Relaxed surfaces of Sc3Hf4N8 (R-3m)

Miller indices refer to the conventional cell with roughly a = 3.3 Å, c = 56.1 Å. A slab's termination, or an adsorbate's site, needn't be the most stable one. Unless it was free, the lattice is the bulk crystal's, which may come from another functional.

A (0001) slab (4 Hf, 8 N and 3 Sc atoms), relaxed in r2SCAN+rVV10:
15
Lattice="3.2846 0 0 -1.6423 2.8446 0 0 0 32.1089" pbc="T T F"
N 0 0 7.409
Hf 0 1.896 8.111
N 1.642 0.948 9.768
Sc 0 0 10.77
N 0 1.896 12.309
Hf 1.642 0.948 13.477
N 0 0 14.731
Sc 0 1.896 16.054
N 1.642 0.948 17.378
Hf 0 0 18.632
N 0 1.896 19.8
Sc 1.642 0.948 21.339
N 0 0 22.341
Hf 0 1.896 23.997
N 1.642 0.948 24.7

A (10-17) slab (16 Hf, 32 N and 12 Sc atoms), relaxed in r2SCAN+rVV10:
60
Lattice="3.2846 0 0 -1.6423 20.0038 0 0 0 27.8257" pbc="T T F"
N 1.642 10.14 7.716
Sc 0 11.239 7.991
N 1.642 13.036 8.626
N 0 7.651 8.953
Hf 0 14.241 9.142
Hf 0 5.762 9.261
Hf 1.642 8.904 9.317
N 1.642 15.843 9.621
N 0 10.56 10.133
Sc 0 17.327 10.103
N 1.642 5.391 10.364
N 1.642 18.883 10.504
Sc 1.642 11.822 10.637
Hf 1.642 0.319 11.041
N 0 13.703 11.136
N 0 1.766 11.421
N 1.642 8.489 11.504
Hf 1.642 15.102 11.699
Sc 1.642 3.604 11.828
N 0 16.603 12.145
Hf 0 9.456 12.354
N 0 4.725 12.524
Hf 1.642 6.588 12.473
N 1.642 11.386 12.691
Sc 1.642 18.154 12.657
N 0 19.747 13.041
Sc 0 12.63 13.266
N 0 7.418 13.364
Hf 0 1.288 13.535
N 1.642 14.522 13.771
N 1.642 2.651 14.055
Hf 0 15.884 14.291
N 0 9.754 14.462
Sc 0 4.542 14.56
N 1.642 17.429 14.785
N 1.642 5.786 15.134
Sc 0 19.022 15.169
N 0 12.448 15.301
Hf 1.642 10.584 15.353
Hf 0 7.716 15.471
N 0 0.569 15.68
Sc 1.642 13.568 15.998
Hf 1.642 2.071 16.127
N 1.642 8.683 16.322
N 0 15.406 16.405
N 0 3.469 16.69
Hf 1.642 16.853 16.785
Sc 1.642 5.35 17.189
N 0 18.293 17.322
N 1.642 11.781 17.461
N 0 6.612 17.693
Sc 1.642 19.849 17.723
N 1.642 1.329 18.204
Hf 1.642 8.268 18.509
Hf 0 11.41 18.565
Hf 0 2.931 18.684
N 0 9.521 18.873
N 1.642 4.137 19.2
Sc 0 5.933 19.835
N 1.642 7.032 20.11

A (1 0 -1 10) slab (20 Hf, 40 N and 15 Sc atoms), relaxed in r2SCAN+rVV10 with the first 30 atoms held:
75
Lattice="3.2846 0 0 0 21.1188 0 0 0 28.6724" pbc="T T F"
N 0 6.664 11.909
Hf 0 19.163 11.995
N 1.642 20.632 12.318
Sc 0 1.315 12.474
Hf 1.642 7.623 12.488
N 0 9.545 12.584
N 1.642 2.634 12.873
Hf 0 4.556 12.968
Sc 1.642 10.864 12.982
N 0 12.666 13.138
N 1.642 5.515 13.547
Hf 1.642 14.135 13.461
N 0 15.679 13.746
Sc 1.642 17.287 13.999
N 0 18.895 14.252
N 1.642 7.941 14.451
Hf 1.642 20.44 14.537
N 0 0.79 14.86
Sc 1.642 2.592 15.016
Hf 0 8.9 15.03
N 1.642 10.822 15.125
N 0 3.911 15.414
Hf 1.642 5.833 15.51
Sc 0 12.141 15.524
N 1.642 13.943 15.679
Hf 0 15.412 16.002
N 0 6.792 16.089
N 1.642 16.956 16.287
Sc 0 18.565 16.541
N 1.642 20.173 16.794
N 0 7.288 7.959
Sc 1.642 8.386 8.058
N 0 10.404 8.291
Hf 1.642 11.635 8.604
N 0 13.348 8.851
N 1.642 4.963 9.123
Sc 1.642 14.838 9.109
N 0 16.443 9.306
Hf 1.642 17.906 9.643
Hf 0 6.076 9.703
N 0 19.392 9.834
Sc 1.642 0.018 10.096
N 0 1.336 10.198
Hf 1.642 3.273 10.209
N 1.642 8.31 10.183
Sc 0 9.52 10.465
N 1.642 11.493 10.673
N 0 4.067 11.02
Hf 0 12.9 10.998
N 1.642 14.466 11.249
Sc 0 16.049 11.554
N 1.642 17.637 11.717
Hf 0 0.548 17
N 0 9.268 17.114
N 1.642 2.075 17.357
Sc 0 3.901 17.518
N 0 12.114 17.609
Hf 1.642 10.253 17.815
N 1.642 5.278 17.953
Sc 1.642 13.384 17.96
Hf 0 7.242 18.095
N 0 15.178 18.171
Hf 1.642 16.669 18.368
N 0 18.157 18.737
N 1.642 8.264 18.93
Sc 1.642 19.759 18.927
N 0 0.233 19.206
Hf 1.642 1.814 19.392
N 0 3.204 19.727
N 1.642 11.099 19.861
Sc 1.642 4.936 19.993
N 0 6.308 20.465
Hf 1.642 7.891 20.881
Hf 0 10.897 20.995
N 0 9.03 21.563

A (1 0 -1 10) slab (20 Hf, 40 N and 15 Sc atoms), relaxed in r2SCAN+rVV10 with the first 27 atoms held:
75
Lattice="3.2846 0 0 0 21.1188 0 0 0 27.4556" pbc="T T F"
N 0 9.02 11.457
Hf 1.642 10.942 11.553
Sc 0 17.25 11.566
N 1.642 19.051 11.722
Hf 0 20.52 12.045
N 0 11.901 12.132
N 1.642 0.946 12.33
Sc 0 2.554 12.584
N 1.642 4.162 12.837
N 0 14.327 13.035
Hf 0 5.707 13.122
N 1.642 7.176 13.445
Sc 0 8.978 13.601
Hf 1.642 15.286 13.614
N 0 17.208 13.71
N 1.642 10.297 13.999
Hf 0 12.219 14.094
Sc 1.642 18.527 14.108
N 0 20.329 14.264
Hf 1.642 0.679 14.587
N 1.642 13.178 14.673
N 0 2.223 14.872
Sc 1.642 3.831 15.125
N 0 5.44 15.378
N 1.642 15.604 15.577
Hf 1.642 6.984 15.663
N 0 8.453 15.986
N 0 11.483 7.622
Sc 0 0.251 7.798
N 1.642 1.749 7.955
Hf 0 3.271 8.309
Hf 1.642 12.49 8.406
N 1.642 4.732 8.454
Sc 0 6.453 8.679
N 1.642 7.814 8.717
Hf 0 9.715 8.672
N 0 14.537 8.726
Sc 1.642 15.811 9.054
N 0 17.853 9.326
N 1.642 10.494 9.526
Hf 1.642 19.114 9.543
N 0 20.912 9.873
Sc 1.642 1.312 10.163
N 0 2.947 10.358
N 1.642 12.886 10.401
Hf 1.642 4.508 10.667
N 0 6.012 10.872
Sc 1.642 7.802 11.031
Hf 0 13.906 11.021
N 1.642 15.877 11.176
Sc 1.642 10.376 16.17
Hf 0 16.544 16.242
N 1.642 18.437 16.246
N 0 11.68 16.551
Hf 1.642 13.629 16.688
Sc 0 19.67 16.674
N 1.642 0.379 16.821
Hf 0 1.867 17.089
N 0 14.62 17.348
N 1.642 3.429 17.362
Sc 0 5.178 17.785
N 1.642 6.71 17.783
Hf 0 8.373 18.051
N 0 16.988 18.254
N 1.642 9.657 18.354
Sc 0 11.712 18.686
N 1.642 12.972 19.024
N 0 19.644 18.992
Sc 1.642 21.033 19.032
Hf 1.642 17.787 19.096
N 0 1.532 19.175
Hf 0 15.013 19.356
Hf 1.642 3.172 19.479
N 0 4.366 19.648
N 1.642 16.011 20.147

A (11-26) slab (28 Hf, 56 N and 21 Sc atoms), relaxed in r2SCAN+rVV10:
105
Lattice="5.6892 0 0 1.8964 19.1543 0 0 0 26.1321" pbc="T T F"
Hf 5.606 7.801 7.422
N 1.858 7.742 7.559
Sc 1.925 3.91 7.825
N 5.112 14.03 7.83
N 3.5 5.03 7.91
N 5.613 9.725 7.874
Hf 6.811 15.107 8.092
N 2.938 16.438 8.301
Hf 1.98 9.862 8.459
Sc 4.763 17.742 8.509
Sc 5.345 12.118 8.702
N 3.536 11.236 8.825
N 6.628 19.054 8.802
Hf 0.782 1.136 8.998
N 2.655 2.375 9.138
Hf 2.754 6.659 9.113
Sc 4.623 3.949 9.218
N 4.864 7.291 9.18
N 0.897 4.805 9.326
N 1.964 13.847 9.335
Hf 3.92 14.844 9.294
N 5.758 16.179 9.631
N 2.784 8.758 9.834
Hf 4.722 9.426 9.888
Sc 1.927 17.471 9.912
N 3.787 18.801 10.114
N 6.557 10.924 10.173
Hf 3.703 0.968 10.322
Sc 2.721 12.03 10.526
N 5.642 2.054 10.587
N 4.74 13.425 10.818
Sc 1.919 3.67 10.855
N 3.877 4.624 11.019
Hf 5.649 6.36 10.971
N 1.94 6.718 11.089
Hf 6.638 14.618 11.084
N 2.856 15.888 11.317
N 5.602 8.495 11.457
Sc 4.744 17.18 11.536
Hf 1.873 8.999 11.657
N 6.647 18.499 11.786
N 3.697 10.616 11.899
Hf 0.945 0.593 12.019
Sc 5.576 11.639 12.064
N 2.824 1.789 12.211
Sc 4.816 3.335 12.445
N 1.881 13.15 12.383
Hf 3.786 14.332 12.592
N 1.018 4.305 12.683
Hf 2.853 5.978 12.786
N 5.681 15.581 12.831
N 4.831 6.52 12.879
Sc 1.896 16.901 13.066
N 2.755 8.128 13.254
Hf 4.733 8.671 13.346
N 3.801 18.221 13.301
N 6.567 10.343 13.449
Hf 3.799 0.317 13.54
N 5.704 1.499 13.749
Sc 2.769 11.314 13.687
N 4.761 12.859 13.921
Sc 2.009 3.01 14.068
Hf 6.641 14.056 14.113
N 3.888 4.032 14.234
N 2.835 15.304 14.346
Hf 5.712 5.649 14.475
Sc 4.738 16.622 14.596
N 1.984 6.153 14.675
N 6.626 17.915 14.815
Hf 0.948 0.03 15.049
N 5.645 7.93 15.043
N 3.709 10.024 15.113
Hf 1.937 8.288 15.161
N 2.846 1.224 15.314
Sc 5.666 10.978 15.277
N 1.944 12.594 15.545
Sc 4.864 2.619 15.606
Hf 3.883 13.68 15.81
N 1.029 3.725 15.959
N 5.695 15.002 16.018
Hf 2.863 5.222 16.244
Sc 1.865 16.331 16.22
N 4.802 5.89 16.298
N 3.724 17.624 16.501
N 5.621 0.802 16.797
N 1 9.844 16.806
Hf 5.562 18.959 16.838
Sc 2.962 10.699 16.914
N 2.722 7.357 16.952
Hf 4.831 7.99 17.019
N 4.931 12.273 16.994
Hf 6.804 13.512 17.134
N 4.05 3.412 17.307
N 2.854 14.749 17.33
Sc 2.241 2.531 17.43
Sc 4.719 16.06 17.623
Hf 5.606 4.787 17.673
N 6.544 17.364 17.831
Hf 2.671 18.695 18.04
N 4.086 9.618 18.223
N 2.474 0.618 18.302
N 1.973 4.924 18.258
Sc 5.66 10.738 18.307
N 5.727 6.906 18.573
Hf 1.98 6.847 18.71

A (11-29) slab (28 Hf, 56 N and 21 Sc atoms), relaxed in r2SCAN+rVV10:
105
Lattice="5.6892 0 0 -0.9482 19.5032 0 0 0 26.4255" pbc="T T F"
N 2.952 7.994 7.351
N 2.356 12.001 7.762
Hf 4.82 8.074 8.065
Hf 4.048 13.049 8.112
Sc 2.552 9.877 8.309
N 0.181 14.387 8.434
Sc 2.225 1.65 8.456
N 1.859 4.728 8.458
N 3.96 2.663 8.629
N 0.807 9.083 8.623
Hf -0.123 4.195 8.738
Hf 1.903 6.806 8.747
Sc 1.955 15.646 8.709
N -0.246 6.354 8.759
N 3.871 16.995 9.094
N 4.906 11.739 9.287
Hf 1.174 12.683 9.27
Hf -0.093 18.195 9.366
N 2.975 14.027 9.718
N 1.839 19.498 9.66
N 3.945 8.756 9.871
Sc 4.797 1.369 9.984
N 1.032 2.43 10.008
Sc 4.825 15.308 10.094
Hf 2.781 4.065 10.239
Sc 0.024 9.835 10.341
N 0.995 16.638 10.388
N 4.78 4.572 10.496
N 2.689 6.267 10.61
Hf 2.816 17.905 10.701
N 1.951 11.227 10.767
Hf 4.702 6.716 10.883
N -0.911 19.011 11.035
Hf 3.835 12.356 11.064
N 0.037 13.643 11.421
Sc 2.028 1.042 11.528
N 0.865 8.336 11.615
N 3.921 2.009 11.745
Sc 2.767 9.272 11.678
Sc 1.916 14.905 11.698
N 3.816 16.214 12.033
Hf 0.016 3.639 12.096
N 2.001 4.134 12.145
N 4.751 10.82 12.274
Hf 0.016 17.455 12.367
N -0.075 5.81 12.504
Hf 1.887 6.328 12.595
Hf 0.966 11.988 12.563
N 1.884 18.625 12.628
N 2.846 13.221 12.882
N 3.685 7.873 13.033
Sc 4.846 0.636 13.091
Sc 4.741 14.524 13.213
Sc -0.105 8.909 13.335
N 1.056 1.673 13.392
N 0.947 15.828 13.543
Hf 2.854 3.217 13.831
N 1.909 10.424 13.797
N 4.816 3.736 13.921
Hf 2.827 17.061 13.863
Hf 3.776 11.594 14.058
N 4.731 18.229 14.152
N 2.74 5.412 14.281
Hf 4.725 5.907 14.329
N -0.023 12.835 14.392
Sc 1.974 0.273 14.748
N 0.82 7.537 14.68
Sc 1.877 14.144 14.727
N 3.876 1.21 14.81
Sc 2.713 8.504 14.897
N 3.756 15.406 15.005
N 4.704 10.038 15.39
Hf -0.042 16.693 15.362
Hf 0.039 2.83 15.543
Hf 0.977 11.144 15.724
N 1.842 17.822 15.659
N 2.052 3.279 15.816
N -0.039 4.974 15.929
N 2.798 12.411 16.037
Sc 3.769 19.214 16.085
Hf 1.96 5.481 16.187
Sc 4.657 13.741 16.332
N 3.709 7.115 16.417
Sc -0.056 8.177 16.442
N 0.796 0.79 16.554
N 0.818 15.022 16.707
N 1.953 9.551 16.765
Hf 3.886 10.854 17.059
N 4.576 17.31 17.138
Hf 2.619 16.366 17.156
N -0.078 12.054 17.331
Hf 2.838 2.739 17.678
N 4.986 3.192 17.667
Hf 4.864 5.351 17.687
Sc 1.838 13.403 17.717
N 3.934 0.463 17.802
N 0.781 6.883 17.796
N 2.882 4.817 17.968
Sc 2.516 7.896 17.97
N 3.611 14.662 17.992
Sc 1.241 19.172 18.116
Hf -0.255 16 18.314
Hf 5.611 1.472 18.36
N 1.436 17.048 18.664
N 1.789 1.552 19.074
